Relaxed point defects in Th3Ni3Sb4 (I-43d)

Each is one defect in a periodic cell, named by the atoms that it adds and removes. Nearby atoms may have rearranged, and its site needn't be the most stable one. Unless it was free, the lattice is the bulk crystal's, which may come from another functional.

One Ni vacancy (Ni23Sb32Th24), relaxed in r2SCAN:
79
Lattice="9.6173 9.6173 0 0 -9.6173 9.6173 9.6173 0 -9.6173" pbc="T T T"
Sb 10.388 0.771 -8.844
Sb 16.06 7.986 -7.984
Ni 8.415 0 -7.213
Th 15.614 4.818 -7.206
Sb 12.779 3.185 -6.45
Th 9.612 2.409 -6.012
Ni 14.427 7.22 -6.008
Sb 10.388 -0.771 -5.582
Sb 18.466 5.565 -5.583
Th 7.218 -1.201 -4.804
Ni 12.02 1.205 -4.816
Ni 16.832 3.626 -4.792
Th 12.027 6.017 -4.802
Sb 13.669 -0.77 -4.049
Sb 15.196 5.587 -4.032
Sb 13.669 8.855 -4.027
Ni 9.618 -2.405 -3.606
Th 14.421 2.411 -3.613
Sb 7.982 1.63 -3.161
Sb 17.601 1.635 -3.184
Sb 11.252 3.181 -3.182
Th 8.417 -4.809 -2.404
Ni 6.022 0.008 -2.376
Th 10.834 0.007 -2.413
Ni 15.64 -0.008 -2.433
Th 8.414 4.809 -2.404
Ni 13.224 4.809 -2.404
Sb 11.246 -3.166 -1.624
Sb 7.984 -1.635 -1.624
Sb 11.252 6.437 -1.626
Ni 9.618 -7.212 -1.203
Th 4.803 -2.411 -1.196
Th 14.431 -2.409 -1.209
Ni 9.615 2.421 -1.222
Sb 4.052 0.77 -0.76
Sb 13.669 0.763 -0.781
Sb 5.584 4.028 -0.762
Sb 15.196 4.031 -0.776
Th 12.016 -6.004 -0.004
Ni 7.215 -3.626 -0.017
Ni 2.403 -1.205 0.007
Ni 12.036 -1.2 -0.007
Th 7.234 1.182 0.038
Th 16.835 1.201 -0.005
Th 12.027 3.6 -0.006
Ni 7.213 6.01 -0.001
Sb 10.395 0.782 0.741
Sb 8.848 -5.565 0.774
Sb 8.847 4.029 0.769
Th 9.596 -2.367 1.222
Ni 4.794 2.411 1.204
Ni 14.427 2.397 1.2
Th 9.612 7.208 1.204
Sb 3.161 -3.185 1.642
Sb 12.779 -3.164 1.635
Sb 6.435 -1.663 1.622
Th 5.997 -4.818 2.398
Ni 10.808 -4.78 2.396
Th 3.61 0 2.404
Th 13.22 0 2.404
Ni 10.808 4.78 2.413
Sb 6.443 -7.986 3.176
Sb 6.435 1.663 3.187
Sb 12.779 3.164 3.174
Ni 4.794 -2.411 3.604
Th 9.596 2.367 3.586
Sb 8.847 -4.029 4.04
Sb 10.395 -0.782 4.068
Ni 7.213 -6.01 4.809
Th 2.399 -3.614 4.813
Th 7.234 -1.182 4.771
Ni 12.036 1.2 4.815
Sb 5.584 -4.028 5.571
Th 4.814 -7.209 6.018
Ni 9.615 -2.421 6.031
Sb 1.629 -6.451 6.433
Ni 3.606 -4.809 7.213
Th 10.834 -0.007 7.222
Sb 7.982 -1.63 7.969
